Relaxed structures: Fm-3m CaS(100) on Pnnm FeP2(010)

5 cells of CaS(100) on 6 of FeP2(010), with [001] along [101]; the film is strained by +1.7% and −2.6% in the plane and +0.4% along its normal. The learned potential PET-MAD placed the film on the substrate, for up to three pairs of terminations. DFT then relaxed up to 6 Å on each side of the interface, with the rest of the substrate held and the rest of the film rigid, and the same atoms of each slab alone.

The interface (35 Ca, 48 Fe, 96 P and 35 S atoms), relaxed in r2SCAN+rVV10:
214
Lattice="2.7108 4.9182 0 -13.5538 4.9182 0 0 0 56" pbc="T T F"
P -10.842 4.105 7.564
P -8.131 4.105 7.564
P -5.42 4.105 7.564
P -2.709 4.105 7.564
P 0.001 4.105 7.564
P -10.842 9.023 7.564
Fe -6.778 2.541 8.398
Fe -4.067 2.541 8.398
Fe -1.356 2.541 8.398
Fe 1.354 2.54 8.398
Fe -9.489 7.459 8.398
Fe -6.778 7.459 8.398
P 0.001 0.899 9.01
P -10.842 5.817 9.01
P -8.132 5.817 9.01
P -5.421 5.817 9.01
P -2.71 5.817 9.01
P 0.001 5.817 9.01
P -6.777 3.309 10.381
P -4.066 3.309 10.381
P -1.356 3.309 10.381
P 1.355 3.309 10.381
P -9.488 8.227 10.381
P -6.777 8.227 10.381
Fe 0.001 0.005 11.096
Fe -10.842 4.923 11.096
Fe -8.132 4.923 11.096
Fe -5.421 4.923 11.096
Fe -2.71 4.923 11.096
Fe 0.001 4.923 11.096
P -4.065 1.607 11.826
P -1.354 1.607 11.826
P -12.197 6.525 11.826
P -9.487 6.525 11.826
P -6.776 6.525 11.826
P -4.065 6.525 11.826
P -10.843 4.078 13.152
P -8.132 4.078 13.152
P -5.421 4.078 13.152
P -2.711 4.078 13.152
P 0 4.078 13.152
P -10.843 8.996 13.152
Fe -6.777 2.459 13.887
Fe -4.066 2.459 13.887
Fe -1.355 2.459 13.887
Fe 1.355 2.459 13.887
Fe -9.488 7.377 13.887
Fe -6.777 7.377 13.887
P 0 0.84 14.621
P -10.843 5.758 14.621
P -8.132 5.758 14.621
P -5.421 5.758 14.621
P -2.711 5.758 14.621
P 0 5.758 14.621
P -6.777 3.299 15.963
P -4.066 3.299 15.963
P -1.355 3.299 15.963
P 1.355 3.299 15.963
P -9.488 8.217 15.963
P -6.777 8.217 15.963
Fe 0 0 16.697
Fe -10.843 4.918 16.697
Fe -8.132 4.918 16.697
Fe -5.421 4.918 16.697
Fe -2.711 4.918 16.697
Fe 0 4.918 16.697
P -4.066 1.619 17.432
P -1.355 1.619 17.432
P -12.198 6.537 17.432
P -9.488 6.537 17.432
P -6.777 6.537 17.432
P -4.066 6.537 17.432
P -10.843 4.078 18.773
P -8.132 4.078 18.773
P -5.421 4.078 18.773
P -2.711 4.078 18.773
P 0 4.078 18.773
P -10.843 8.996 18.773
Fe -6.777 2.459 19.508
Fe -4.066 2.459 19.508
Fe -1.355 2.459 19.508
Fe 1.355 2.459 19.508
Fe -9.488 7.377 19.508
Fe -6.777 7.377 19.508
P 0 0.84 20.242
P -10.843 5.758 20.242
P -8.132 5.758 20.242
P -5.421 5.758 20.242
P -2.711 5.758 20.242
P 0 5.758 20.242
P -6.777 3.299 21.584
P -4.066 3.299 21.584
P -1.355 3.299 21.584
P 1.355 3.299 21.584
P -9.488 8.217 21.584
P -6.777 8.217 21.584
Fe 0 0 22.318
Fe -10.843 4.918 22.318
Fe -8.132 4.918 22.318
Fe -5.421 4.918 22.318
Fe -2.711 4.918 22.318
Fe 0 4.918 22.318
P -4.066 1.619 23.053
P -1.355 1.619 23.053
P -12.198 6.537 23.053
P -9.488 6.537 23.053
P -6.777 6.537 23.053
P -4.066 6.537 23.053
P -10.842 4.065 24.377
P -8.13 4.07 24.378
P -5.41 4.07 24.394
P -2.717 4.064 24.399
P -0.011 4.06 24.395
P -10.846 8.98 24.382
Fe -1.365 2.448 25.145
Fe -6.772 2.472 25.117
Fe 1.348 2.451 25.126
Fe -9.485 7.372 25.119
Fe -6.772 7.378 25.117
Fe -4.069 2.44 25.169
P -0.004 0.836 25.842
P -10.839 5.762 25.832
P -8.126 5.766 25.833
P -5.411 5.779 25.844
P -0.006 5.748 25.861
P -2.73 5.758 25.86
P -6.762 3.337 27.189
P 1.352 3.287 27.207
P -9.474 8.21 27.197
P -6.77 8.229 27.194
P -1.393 3.29 27.267
P -4.075 3.35 27.281
Fe 0.007 0.026 27.82
Fe -10.834 4.968 27.805
Fe -8.128 4.979 27.82
Fe -0.022 4.935 27.853
Fe -5.406 5.027 27.851
Fe -2.735 4.973 27.874
P -4.104 1.528 28.654
P -1.349 1.528 28.684
P -12.189 6.516 28.661
P -9.48 6.557 28.691
P -6.795 6.579 28.692
P -4.062 6.611 28.727
S -4.032 2.059 30.772
Ca -2.687 4.499 31.284
Ca -1.468 0.576 31.442
Ca -6.657 3.337 31.359
S -8.964 4.785 31.42
Ca -11.32 6.488 31.412
Ca -7.652 7.287 31.399
S -9.998 8.955 31.427
S -0.258 3.154 31.488
S -5.176 5.698 31.581
Ca -0.237 3.007 34.24
S -6.484 3.359 34.246
S -2.698 4.433 34.186
Ca -8.951 4.882 34.23
Ca -10.006 8.884 34.235
S 1.07 5.498 34.259
Ca -5.18 5.856 34.271
S -11.366 6.426 34.267
S -7.609 7.349 34.27
Ca -4.065 1.98 34.355
S -4.062 1.97 37.097
S -0.267 2.954 37.097
Ca -6.502 3.446 37.097
Ca -2.707 4.429 37.097
S -8.941 4.921 37.097
Ca 1.089 5.413 37.097
S -5.146 5.905 37.097
Ca -11.381 6.396 37.097
Ca -7.586 7.38 37.097
S -10.025 8.856 37.097
Ca -4.062 1.97 39.95
Ca -0.267 2.954 39.95
S -6.502 3.446 39.95
S -2.707 4.429 39.95
Ca -8.941 4.921 39.95
S 1.089 5.413 39.95
Ca -5.146 5.905 39.95
S -11.381 6.396 39.95
S -7.586 7.38 39.95
Ca -10.025 8.856 39.95
S -4.062 1.97 42.804
S -0.267 2.954 42.804
Ca -6.502 3.446 42.804
Ca -2.707 4.429 42.804
S -8.941 4.921 42.804
Ca 1.089 5.413 42.804
S -5.146 5.905 42.804
Ca -11.381 6.396 42.804
Ca -7.586 7.38 42.804
S -10.025 8.856 42.804
S -6.501 3.445 45.63
S -2.706 4.428 45.63
S 1.089 5.412 45.63
S -11.38 6.395 45.63
S -7.585 7.379 45.63
Ca -4.059 1.968 45.664
Ca -0.264 2.951 45.664
Ca -8.939 4.919 45.664
Ca -5.144 5.902 45.664
Ca -10.023 8.853 45.664
Ca -6.497 3.442 48.426
Ca -2.702 4.425 48.426
Ca 1.093 5.409 48.426
Ca -11.376 6.393 48.426
Ca -7.581 7.376 48.426
S -4.058 1.967 48.51
S -0.263 2.951 48.51
S -8.937 4.918 48.51
S -5.142 5.902 48.51
S -10.021 8.853 48.51

The strained slab of Fm-3m CaS(100) alone (35 Ca and 35 S atoms), relaxed in r2SCAN+rVV10:
70
Lattice="2.7108 4.9182 0 -13.5538 4.9182 0 0 0 30.24" pbc="T T F"
S -4.069 1.99 6.56
S -0.274 2.974 6.56
S -8.948 4.941 6.56
S -5.153 5.924 6.56
S -10.032 8.876 6.56
Ca -6.508 3.465 6.654
Ca -2.713 4.449 6.654
Ca 1.082 5.433 6.654
Ca -11.387 6.416 6.654
Ca -7.592 7.4 6.654
Ca -4.07 1.991 9.413
Ca -0.275 2.974 9.413
S -6.509 3.466 9.435
S -2.714 4.45 9.435
Ca -8.949 4.942 9.413
S 1.081 5.434 9.435
Ca -5.154 5.925 9.413
S -11.389 6.417 9.435
S -7.594 7.401 9.435
Ca -10.033 8.876 9.413
S -4.071 1.992 12.267
S -0.276 2.976 12.267
Ca -6.51 3.468 12.267
Ca -2.715 4.452 12.267
S -8.95 4.943 12.267
Ca 1.08 5.435 12.267
S -5.155 5.927 12.267
Ca -11.39 6.419 12.267
Ca -7.595 7.403 12.267
S -10.034 8.878 12.267
Ca -4.071 1.992 15.12
Ca -0.276 2.976 15.12
S -6.51 3.468 15.12
S -2.715 4.452 15.12
Ca -8.95 4.943 15.12
S 1.08 5.435 15.12
Ca -5.155 5.927 15.12
S -11.39 6.419 15.12
S -7.595 7.403 15.12
Ca -10.034 8.878 15.12
S -4.071 1.992 17.973
S -0.276 2.976 17.973
Ca -6.51 3.468 17.973
Ca -2.715 4.452 17.973
S -8.95 4.943 17.973
Ca 1.08 5.435 17.973
S -5.155 5.927 17.973
Ca -11.39 6.419 17.973
Ca -7.595 7.403 17.973
S -10.034 8.878 17.973
Ca -4.068 1.99 20.834
Ca -0.273 2.974 20.834
S -6.509 3.467 20.799
S -2.714 4.45 20.799
Ca -8.947 4.941 20.834
S 1.081 5.434 20.799
Ca -5.152 5.925 20.834
S -11.389 6.418 20.799
S -7.594 7.402 20.799
Ca -10.032 8.876 20.834
Ca -6.505 3.464 23.596
Ca -2.71 4.448 23.596
Ca 1.085 5.431 23.596
Ca -11.385 6.415 23.596
Ca -7.59 7.399 23.596
S -4.066 1.99 23.679
S -0.271 2.973 23.679
S -8.946 4.941 23.679
S -5.151 5.924 23.679
S -10.03 8.875 23.679
